Relaxed crystal structures

HfTa7O20 (P1), relaxed in r2SCAN:
{"group": "P1", "cell": {"a": 7.422, "b": 7.439, "c": 6.884, "alpha": 114.02, "beta": 86.27, "gamma": 82.55}, "sites": [["Hf", "1a", 0.1891, 0.0939, 0.281], ["Ta", "1a", 0.6857, 0.5769, 0.2794], ["Ta", "1a", 0.8059, 0.9262, 0.7207], ["Ta", "1a", 0.3174, 0.4242, 0.7212], ["Ta", "1a", 0.1884, 0.5685, 0.2807], ["Ta", "1a", 0.6918, 0.0746, 0.2794], ["Ta", "1a", 0.8141, 0.4238, 0.715], ["Ta", "1a", 0.312, 0.9286, 0.7142], ["O", "1a", 0.1761, 0.0725, 0.9849], ["O", "1a", 0.6811, 0.5683, 0], ["O", "1a", 0.8267, 0.9286, -0.0024], ["O", "1a", 0.325, 0.4363, 0.0034], ["O", "1a", 0.6541, 0.32, 0.2225], ["O", "1a", 0.137, 0.8169, 0.2355], ["O", "1a", 0.3367, 0.6846, 0.779], ["O", "1a", 0.8422, 0.18, 0.7785], ["O", "1a", 0.9614, 0.5049, 0.2227], ["O", "1a", 0.4677, 0.0097, 0.214], ["O", "1a", 0.042, 0.4823, 0.7777], ["O", "1a", 0.5414, 0.9881, 0.7817], ["O", "1a", 0.2602, 0.1247, 0.5957], ["O", "1a", 0.7557, 0.6215, 0.5928], ["O", "1a", 0.746, 0.8782, 0.4079], ["O", "1a", 0.2508, 0.3856, 0.4142], ["O", "1a", 0.0756, 0.8046, 0.5742], ["O", "1a", 0.5715, 0.3021, 0.5923], ["O", "1a", 0.9168, 0.205, 0.4165], ["O", "1a", 0.4281, 0.6988, 0.4075]]}

HfTa9O25 (P-1), relaxed in r2SCAN:
{"group": "P-1", "cell": {"a": 11.227, "b": 12.16, "c": 6.888, "alpha": 110.23, "beta": 78.95, "gamma": 83.76}, "sites": [["Hf", "2i", 0.6942, 0.2889, 0.2786], ["Ta", "2i", 0.0958, 0.0862, 0.2838], ["Ta", "2i", 0.2952, 0.4859, 0.2791], ["Ta", "2i", 0.4963, 0.8868, 0.2787], ["Ta", "2i", 0.8975, 0.6869, 0.2778], ["Ta", "2i", 0.9984, 0.3839, 0.2792], ["Ta", "2i", 0.2021, 0.7842, 0.2793], ["Ta", "2i", 0.398, 0.1856, 0.2816], ["Ta", "2i", 0.5985, 0.5864, 0.2824], ["Ta", "2i", 0.7984, 0.9862, 0.2711], ["O", "2i", 0.09, 0.0831, 0.0048], ["O", "2i", 0.2917, 0.4769, -0.0012], ["O", "2i", 0.4924, 0.8793, -0.0019], ["O", "2i", 0.6875, 0.2815, 0.9858], ["O", "2i", 0.8899, 0.6779, -0.001], ["O", "2i", 0.132, 0.9246, 0.2211], ["O", "2i", 0.3295, 0.3236, 0.2197], ["O", "2i", 0.5311, 0.7254, 0.2202], ["O", "2i", 0.7296, 0.1162, 0.2141], ["O", "2i", 0.933, 0.5253, 0.2224], ["O", "2i", 0.2713, 0.1041, 0.2226], ["O", "2i", 0.4714, 0.5054, 0.2249], ["O", "2i", 0.6719, 0.9012, 0.2224], ["O", "2i", 0.8773, 0.3018, 0.2114], ["O", "2i", 0.0712, 0.7065, 0.2229], ["O", "2i", 0.1296, 0.1225, 0.5878], ["O", "2i", 0.3293, 0.5169, 0.587], ["O", "2i", 0.5303, 0.9227, 0.5896], ["O", "2i", 0.7324, 0.324, 0.5915], ["O", "2i", 0.9307, 0.7216, 0.5887], ["O", "2i", 0.0837, 0.8983, 0.594], ["O", "2i", 0.2816, 0.2937, 0.5906], ["O", "2i", 0.4924, 0.6964, 0.5838], ["O", "2i", 0.6835, 0.0946, 0.5888], ["O", "2i", 0.883, 0.4938, 0.5871]]}

BiZn2Ta3O12 (P-421m), relaxed in r2SCAN:
{"group": "P-42_1m", "cell": {"a": 4.769, "c": 18.687}, "sites": [["Zn", "2c", 0, 0.5, 0.1224], ["Bi", "2c", 0, 0.5, 0.2897], ["Ta", "2c", 0, 0.5, 0.4619], ["Zn", "2c", 0, 0.5, 0.6256], ["Ta", "2c", 0, 0.5, 0.7955], ["Ta", "2c", 0, 0.5, 0.9602], ["O", "4e", 0.3124, 0.8124, 0.1227], ["O", "4e", 0.3087, 0.8087, 0.2854], ["O", "4e", 0.2953, 0.7953, 0.4649], ["O", "4e", 0.3068, 0.8068, 0.6212], ["O", "4e", 0.2951, 0.7951, 0.795], ["O", "4e", 0.295, 0.795, 0.9646]]}

BiMgTaO6 (P42nm), relaxed in r2SCAN:
{"group": "P4_2nm", "cell": {"a": 4.797, "c": 9.454}, "sites": [["Mg", "2a", 0, 0, 0], ["Bi", "2a", 0, 0, 0.3313], ["Ta", "2a", 0, 0, 0.6693], ["O", "4c", 0.308, 0.308, 0.0063], ["O", "4c", 0.3089, 0.3089, 0.3238], ["O", "4c", 0.2956, 0.2956, 0.6658]]}

BiMgTaO6 (P-421m), relaxed in r2SCAN:
{"group": "P-42_1m", "cell": {"a": 4.779, "c": 9.527}, "sites": [["Mg", "2c", 0, 0.5, 0.244], ["Bi", "2c", 0, 0.5, 0.5878], ["Ta", "2c", 0, 0.5, 0.9248], ["O", "4e", 0.3082, 0.8082, 0.2372], ["O", "4e", 0.308, 0.808, 0.5869], ["O", "4e", 0.2972, 0.7972, 0.9301]]}

BiMgTaO6 (P-421m), relaxed in r2SCAN:
{"group": "P-42_1m", "cell": {"a": 4.786, "c": 18.99}, "sites": [["Ta", "2c", 0, 0.5, 0.0374], ["Bi", "2c", 0, 0.5, 0.2061], ["Mg", "2c", 0, 0.5, 0.3713], ["Bi", "2c", 0, 0.5, 0.544], ["Ta", "2c", 0, 0.5, 0.7125], ["Mg", "2c", 0, 0.5, 0.8773], ["O", "4e", 0.2972, 0.7972, 0.0352], ["O", "4e", 0.3092, 0.8092, 0.2094], ["O", "4e", 0.3083, 0.8083, 0.368], ["O", "4e", 0.3077, 0.8077, 0.5435], ["O", "4e", 0.2957, 0.7957, 0.7116], ["O", "4e", 0.3078, 0.8078, 0.8814]]}

Bi2MgO6 (Pbcn), relaxed in r2SCAN:
{"group": "Pbcn", "cell": {"a": 4.835, "b": 17.478, "c": 5.317}, "sites": [["Bi", "4c", 0, 0.0548, 0.25], ["Mg", "4c", 0, 0.3906, 0.25], ["Bi", "4c", 0, 0.7209, 0.25], ["O", "8d", 0.2698, 0.1321, 0.4256], ["O", "8d", 0.2676, 0.464, 0.4241], ["O", "8d", 0.2675, 0.7991, 0.4198]]}

Bi2MgO6 (P321), relaxed in r2SCAN:
{"group": "P321", "cell": {"a": 9.183, "c": 4.723}, "sites": [["Mg", "3e", 0.6382, 0, 0], ["Bi", "1a", 0, 0, 0], ["Bi", "2d", "1/3", "2/3", 0.5136], ["Bi", "3f", 0.3072, 0, 0.5], ["O", "6g", 0.0969, 0.8751, 0.766], ["O", "6g", 0.466, 0.5765, 0.7458], ["O", "6g", 0.218, 0.7748, 0.2693]]}
